Relaxed structures: Pm-3m KTaO3(100) on F-43m GaAs(100)

2 cells of KTaO3(100) on 2 of GaAs(100), with [01-1] along [001]; the film is strained by +0.3% and +0.3% in the plane and +0.1% along its normal. The learned potential PET-MAD placed the film on the substrate, for up to three pairs of terminations. DFT then relaxed up to 6 Å on each side of the interface, with the rest of the substrate held and the rest of the film rigid, and the same atoms of each slab alone.

The interface (16 As, 16 Ga, 10 K, 30 O and 10 Ta atoms), relaxed in r2SCAN+rVV10:
82
Lattice="3.9949 3.9949 0 -3.9949 3.9949 0 0 0 56" pbc="T T F"
Ga -3.994 3.994 6.591
As -0.006 2.286 6.686
As -0.003 5.702 6.686
Ga 1.994 1.995 8.194
Ga 1.993 5.991 8.193
As -2 3.992 9.641
As 1.999 3.991 9.64
Ga 0 0 11.049
Ga 0 3.995 11.049
As 0 1.998 12.461
As 0 5.992 12.461
Ga -1.998 1.998 13.873
Ga 1.998 1.998 13.873
As -1.998 3.995 15.286
As 1.997 3.995 15.286
Ga 0 0 16.698
Ga 0 3.995 16.698
As 0 1.998 18.111
As 0 5.992 18.111
Ga -1.998 1.998 19.523
Ga 1.998 1.998 19.523
As -1.998 3.995 20.936
As 1.997 3.995 20.936
Ga 0 3.995 22.349
Ga 0 0 22.366
As 0.003 2.01 23.761
As -0.005 5.98 23.761
Ga 1.996 1.996 25.201
Ga 1.996 5.992 25.181
As -2.259 3.978 26.661
As 2.256 4.011 26.657
Ga -0.001 3.992 27.343
K -1.992 5.996 29.182
O 0.003 3.991 29.262
Ta 0 4 31.118
O 0.026 1.955 31.177
O -2.033 4.011 31.193
O 2.045 3.973 31.192
O -0.014 6.029 31.176
Ta 0.002 0.003 31.394
K -1.994 1.998 33.208
O -3.991 3.994 33.24
O 0.005 3.994 33.23
K -1.994 5.993 33.234
O 0.004 1.997 35.241
Ta -3.991 3.995 35.241
O -1.994 3.995 35.241
Ta 0.004 3.995 35.241
O 2.001 3.995 35.241
O 0.004 5.992 35.241
K -1.994 1.997 37.234
O -3.991 3.995 37.234
O 0.004 3.995 37.234
K -1.994 5.992 37.234
O 0.004 1.997 39.227
Ta -3.991 3.995 39.227
O -1.994 3.995 39.227
Ta 0.004 3.995 39.227
O 2.001 3.995 39.227
O 0.004 5.992 39.227
K -1.994 1.997 41.22
O -3.991 3.995 41.22
O 0.004 3.995 41.22
K -1.994 5.992 41.22
O 0.004 1.997 43.213
Ta -3.991 3.995 43.213
O -1.994 3.995 43.213
Ta 0.004 3.995 43.213
O 2.001 3.995 43.213
O 0.004 5.992 43.213
K -1.993 1.996 45.237
O -3.992 3.993 45.173
O 0.006 3.992 45.217
K -1.993 5.989 45.264
Ta 0.004 3.994 47.062
O -0.017 2.047 47.329
O -1.938 3.968 47.328
O 1.948 4.015 47.335
O 0.027 5.935 47.33
Ta -3.992 3.995 47.468
O -3.987 3.993 49.248
K -1.992 1.998 49.383

The strained slab of Pm-3m KTaO3(100) alone (10 K, 30 O and 10 Ta atoms), relaxed in r2SCAN+rVV10:
50
Lattice="3.9949 3.9949 0 -3.9949 3.9949 0 0 0 33.6" pbc="T T F"
K 1.998 1.998 6.686
O 0.003 3.994 6.789
Ta 0 3.996 8.571
O 0.025 1.942 8.694
O -2.05 4.017 8.693
O 2.053 3.969 8.695
O -0.022 6.045 8.694
Ta 0 0 8.97
K -1.997 1.997 10.77
K 1.998 1.997 10.795
O -3.994 3.995 10.81
O 0.001 3.994 10.843
Ta 0 0 12.814
O 0 1.998 12.814
O -1.997 3.995 12.814
Ta 0 3.995 12.814
O 1.998 3.995 12.814
O 0 5.993 12.814
O 0 0 14.807
K -1.997 1.998 14.807
K 1.998 1.998 14.807
O 0 3.995 14.807
Ta 0 0 16.8
O 0 1.998 16.8
O -1.997 3.995 16.8
Ta 0 3.995 16.8
O 1.998 3.995 16.8
O 0 5.993 16.8
O 0 0 18.793
K -1.997 1.998 18.793
K 1.998 1.998 18.793
O 0 3.995 18.793
Ta 0 0 20.786
O 0 1.998 20.786
O -1.997 3.995 20.786
Ta 0 3.995 20.786
O 1.998 3.995 20.786
O 0 5.993 20.786
O 0 7.989 22.746
K -1.997 1.996 22.81
O 0.003 3.993 22.79
K -1.996 5.99 22.837
Ta 0.001 3.994 24.635
O -0.021 2.047 24.902
O -1.942 3.969 24.9
O 1.944 4.015 24.907
O 0.023 5.935 24.902
Ta 0 0 25.041
O -3.99 3.994 26.821
K -1.995 1.999 26.956

The interface (16 As, 16 Ga, 10 K, 30 O and 10 Ta atoms), relaxed in r2SCAN+rVV10:
82
Lattice="3.9949 3.9949 0 -3.9949 3.9949 0 0 0 57.6" pbc="T T F"
As 0.002 5.972 7.04
Ga -1.498 5.989 8.825
Ga 1.494 5.989 8.832
As -1.999 3.994 10.152
As 1.998 3.991 10.153
Ga 0 0.022 11.585
Ga -0.001 3.974 11.584
As 0 1.998 13
As 0 5.992 13
Ga -1.998 1.998 14.412
Ga 1.998 1.998 14.412
As -1.998 3.995 15.825
As 1.997 3.995 15.825
Ga 0 0 17.237
Ga 0 3.995 17.237
As 0 1.998 18.65
As 0 5.992 18.65
Ga -1.998 1.998 20.062
Ga 1.998 1.998 20.062
As -1.998 3.995 21.474
As 1.997 3.995 21.474
Ga 0 0 22.887
Ga 0 3.995 22.887
As 0.022 2.014 24.295
As -0.017 5.975 24.305
Ga 2.002 5.968 25.672
Ga 2 2.02 25.761
As -2.148 3.955 27.128
As 2.12 4.049 27.172
Ga -0.041 3.519 28.12
Ga 0.076 0.109 28.921
As 0.596 2.215 29.914
O -0.117 7.014 30.407
K 1.634 5.079 30.486
O -0.172 4.865 32.339
O -2.132 2.868 32.4
Ta -0.254 6.992 32.366
O -0.178 0.901 32.51
Ta -0.241 2.961 32.495
O 1.84 2.951 32.478
O -0.16 2.91 34.413
K -2.173 4.918 34.391
K 1.811 4.917 34.422
O -0.134 6.864 34.412
O -0.159 0.902 36.399
O -2.156 2.9 36.399
Ta -0.159 2.9 36.399
O 1.839 2.9 36.399
O -0.159 4.897 36.399
Ta -0.159 6.895 36.399
O -0.159 2.9 38.392
K -2.156 4.897 38.392
K 1.839 4.897 38.392
O -0.159 6.895 38.392
O -0.159 0.902 40.385
O -2.156 2.9 40.385
Ta -0.159 2.9 40.385
O 1.839 2.9 40.385
O -0.159 4.897 40.385
Ta -0.159 6.895 40.385
O -0.159 2.9 42.379
K -2.156 4.897 42.379
K 1.839 4.897 42.379
O -0.159 6.895 42.379
O -0.159 0.902 44.372
O -2.156 2.9 44.372
Ta -0.159 2.9 44.372
O 1.839 2.9 44.372
O -0.159 4.897 44.372
Ta -0.159 6.895 44.372
O -0.159 2.898 46.331
K -2.156 4.896 46.395
K 1.839 4.895 46.422
O -0.156 6.892 46.376
Ta -0.158 6.894 48.221
O -0.136 0.845 48.488
O -2.21 2.92 48.493
O 1.894 2.874 48.486
O -0.18 4.947 48.487
Ta -0.16 2.9 48.627
O -0.154 2.898 50.407
K -2.154 4.898 50.542
